Relaxed surfaces of CaCu6O8 (Fm-3m)

Miller indices refer to the conventional cell with roughly a = 9.3 Å. A slab's termination, or an adsorbate's site, needn't be the most stable one. Unless it was free, the lattice is the bulk crystal's, which may come from another functional.

A (111) slab (2 Ca, 12 Cu and 16 O atoms, net moment 3.7 μB), relaxed in r2SCAN with the first 12 atoms held:
30
Lattice="6.4419 0 0 3.2209 5.6183 0 0 0 24.096" pbc="T T F"
O 6.442 0.017 10.612
Cu 6.442 1.88 10.948
Cu 4.831 4.689 10.948
Cu 8.052 4.689 10.948
O 6.442 3.743 11.284
O 6.442 1.581 12.817
O 4.577 4.869 12.812
O 8.307 4.869 12.812
Cu 1.61 0.951 13.599
Cu 4.831 0.951 13.599
Cu 3.221 3.76 13.599
Ca 6.442 3.76 13.599
O 1.924 1.126 7.809
O 4.517 1.126 7.809
O 3.221 3.386 7.787
Ca 6.442 0.003 8.212
Cu 3.221 0.047 8.44
Cu 1.649 2.793 8.435
Cu 4.793 2.793 8.435
O 6.442 2.196 9.069
O 5.103 4.523 9.066
O 7.78 4.523 9.066
O 3.221 0.331 14.374
O 1.879 2.661 14.366
O 4.562 2.661 14.366
Cu 1.655 2.798 16.246
Cu 4.787 2.798 16.246
Cu 3.221 0.067 16.253
O 6.442 3.766 16.358
O 3.221 1.884 16.769

A (331) slab (5 Ca, 30 Cu and 40 O atoms, net moment 6.6 μB), relaxed in r2SCAN with the first 32 atoms held:
75
Lattice="6.4419 0 0 3.2209 14.1275 0 0 0 27.1485" pbc="T T F"
O 5.086 8.026 11.458
O 7.798 8.026 11.458
O 6.442 12.763 11.727
O 6.442 0.642 11.814
Ca 3.221 6.703 11.771
Cu 6.442 6.703 11.771
Cu 4.831 13.767 11.771
Cu 8.052 13.767 11.771
O 1.356 5.379 12.083
O 5.086 5.379 12.083
O 6.442 10.184 12.337
Cu 6.442 2.243 12.825
Cu 4.831 9.307 12.825
Cu 8.052 9.307 12.825
O 3.221 8.429 13.313
O 4.577 13.234 13.566
O 8.307 13.234 13.566
O 6.442 3.844 13.836
Cu 1.61 4.847 13.879
Cu 4.831 4.847 13.879
O 3.221 5.85 13.923
Cu 3.221 11.91 13.879
Ca 6.442 11.91 13.879
O 4.577 10.587 14.192
O 8.307 10.587 14.192
O 6.442 1.264 14.445
Cu 1.61 0.387 14.933
Cu 4.831 0.387 14.933
Cu 3.221 7.451 14.933
O 6.442 13.637 15.421
O 1.865 4.314 15.675
O 4.577 4.314 15.675
O 6.442 3.046 7.552
O 3.221 4.627 7.578
Cu 1.644 3.704 7.868
Cu 4.798 3.704 7.868
Cu 3.221 6.082 8.707
O 3.221 7.872 9.28
Ca 6.442 1.452 9.511
O 1.928 2.735 9.495
O 4.513 2.735 9.495
O 6.442 9.716 9.539
Cu 4.879 8.699 9.701
Cu 8.005 8.699 9.701
Cu 3.221 1.44 9.836
O 1.881 0.211 10.06
O 4.561 0.211 10.06
O 3.221 4.96 10.273
Cu 6.442 11.168 10.723
Cu 1.627 4.06 10.792
Cu 4.815 4.06 10.792
O 6.442 3.18 11.187
Cu 3.221 2.982 15.888
Cu 4.838 9.989 15.935
Cu 8.045 9.989 15.935
O 3.221 9.043 15.992
O 6.442 10.967 15.999
O 1.912 1.727 16.138
O 4.53 1.727 16.138
Ca 6.442 2.96 16.08
O 3.221 6.477 16.584
Cu 1.578 5.668 16.935
Cu 4.864 5.668 16.935
Cu 6.442 12.628 16.961
O 6.442 4.877 17.32
O 5.122 9.452 17.705
O 7.761 9.452 17.705
Cu 6.442 8.162 17.904
O 5.124 6.961 18.173
O 7.76 6.961 18.173
Ca 3.221 8.251 18.265
O 6.442 11.915 18.646
Cu 4.854 10.989 18.795
Cu 8.029 10.989 18.795
O 3.221 10.503 19.365

A (110) slab (4 Ca, 24 Cu and 32 O atoms, net moment 7.6 μB), relaxed in r2SCAN with the first 23 atoms held:
60
Lattice="6.4419 0 0 0 9.1658 0 0 0 28.0198" pbc="T T F"
O 0 1.325 12.112
O 0 7.841 12.112
Cu 1.61 2.291 12.385
Cu 4.831 2.291 12.385
Cu 1.61 6.874 12.385
Cu 4.831 6.874 12.385
O 3.221 3.258 12.658
O 3.221 5.908 12.658
Ca 0 0 14.01
Cu 3.221 0 14.01
O 1.865 1.36 14.01
O 4.577 1.36 14.01
Cu 3.221 4.583 14.01
O 1.865 7.806 14.01
O 4.577 7.806 14.01
O 3.221 3.258 15.362
O 3.221 5.908 15.362
Cu 1.61 2.291 15.635
Cu 4.831 2.291 15.635
Cu 1.61 6.874 15.635
Cu 4.831 6.874 15.635
O 0 1.325 15.908
O 0 7.841 15.908
Ca 0 0 7.462
O 1.907 1.255 7.711
O 4.535 1.255 7.711
O 1.907 7.911 7.711
O 4.535 7.911 7.711
Cu 3.221 0 7.799
O 3.221 3.013 9.049
O 3.221 6.152 9.049
Cu 1.646 2.18 9.235
Cu 4.796 2.18 9.235
Cu 1.646 6.986 9.235
Cu 4.796 6.986 9.235
O 0 1.315 9.403
O 0 7.851 9.403
Cu 0 4.583 10.723
Ca 3.221 4.583 10.693
Cu 0 0 10.768
O 1.337 3.228 10.76
O 5.104 3.228 10.76
O 1.337 5.938 10.76
O 5.104 5.938 10.76
O 1.357 3.257 17.232
O 5.085 3.257 17.232
Cu 0 4.583 17.211
Ca 3.221 4.583 17.189
O 1.357 5.909 17.232
O 5.085 5.909 17.232
Cu 0 0 17.349
O 0 1.305 18.755
Cu 1.568 2.236 18.817
Cu 4.874 2.236 18.817
Cu 1.568 6.93 18.817
Cu 4.874 6.93 18.817
O 0 7.86 18.755
O 3.221 2.8 19.481
O 3.221 6.366 19.481
Cu 3.221 4.583 19.857

A (211) slab (6 Ca, 36 Cu and 48 O atoms, net moment 15.1 μB), relaxed in r2SCAN with the first 36 atoms held:
90
Lattice="6.4761 0 0 0.0784 15.8113 0 0 0 27.0534" pbc="T T F"
O 1.959 11.289 11.723
O 4.654 11.271 11.724
Cu 1.665 5.257 11.886
Cu 4.903 5.257 11.886
Cu 1.704 13.163 11.886
Cu 4.942 13.163 11.886
O 1.45 15.036 12.048
O 5.23 15.054 12.047
O 3.287 4.497 12.513
Cu 3.267 2.624 12.823
O 6.509 8.222 12.809
Ca 0.068 10.53 12.823
Cu 3.306 10.53 12.823
O 0.103 12.838 12.836
O 3.247 0.752 13.132
O 1.382 6.006 13.598
O 5.162 6.024 13.597
Cu 1.67 7.898 13.76
Cu 4.908 7.898 13.76
Cu 1.709 15.803 13.76
Cu 4.947 15.803 13.76
O 1.958 9.789 13.921
O 4.654 9.771 13.922
O 0.093 15.043 14.387
O 3.237 2.957 14.683
Cu 0.034 5.265 14.697
Ca 3.272 5.265 14.697
O 3.307 7.573 14.71
Cu 0.073 13.171 14.697
O 6.529 11.298 15.006
O 4.586 0.741 15.472
O 1.89 0.759 15.471
Cu 1.636 2.633 15.634
Cu 4.874 2.633 15.634
Cu 1.675 10.538 15.634
Cu 4.913 10.538 15.634
O 0.11 15.551 7.478
O 1.829 5.644 7.992
Cu 1.653 15.448 8.299
Cu 5.052 15.476 8.313
O 4.102 6.495 8.467
Cu 2.129 7.336 8.58
O 3.354 14.753 8.575
Ca 6.293 5.277 8.926
O 0.119 7.618 9.107
Cu 4.766 8.165 9.116
O 6.422 2.955 9.238
Cu 3.096 5.135 9.202
O 3.617 11.203 9.239
Cu 3.463 13.001 9.198
O 2.986 8.696 9.45
O 1.348 0.73 9.858
O 5.123 0.764 9.887
Cu 5.1 10.439 10.038
Cu 1.532 2.567 10.055
Cu 4.842 2.603 10.056
Cu 2.177 10.264 10.122
O 1.761 4.375 10.216
O 4.546 4.458 10.178
O 0.254 9.7 10.57
O 3.198 2.267 10.929
Ca 3.326 15.771 10.922
Cu 0.131 7.877 10.953
O 3.309 13.479 11.02
Cu 0.086 15.809 10.968
O 0.039 6.019 11.2
O 1.303 4.446 15.767
O 5.123 4.584 15.871
O 3.301 9.857 16.224
Cu 3.327 15.64 16.419
Cu 2.914 8.065 16.484
O 0.122 13.426 16.598
O 0.038 2.374 16.654
Ca 0.092 15.805 16.651
O 2.893 6.351 17.052
O 4.639 14.804 17.343
Cu 0.224 4.115 17.368
Cu 4.609 5.899 17.353
O 5.276 11.138 17.417
O 1.503 11.227 17.399
Cu 4.946 13.011 17.396
Cu 1.783 13.053 17.404
O 2.039 14.845 17.402
Cu 0.235 9.938 17.784
O 1.759 8.673 17.978
Cu 0.591 7.242 18.094
O 5.604 8.53 18.122
O 6.211 5.637 18.224
O 3.37 12.624 18.21
Ca 3.419 10.321 18.414
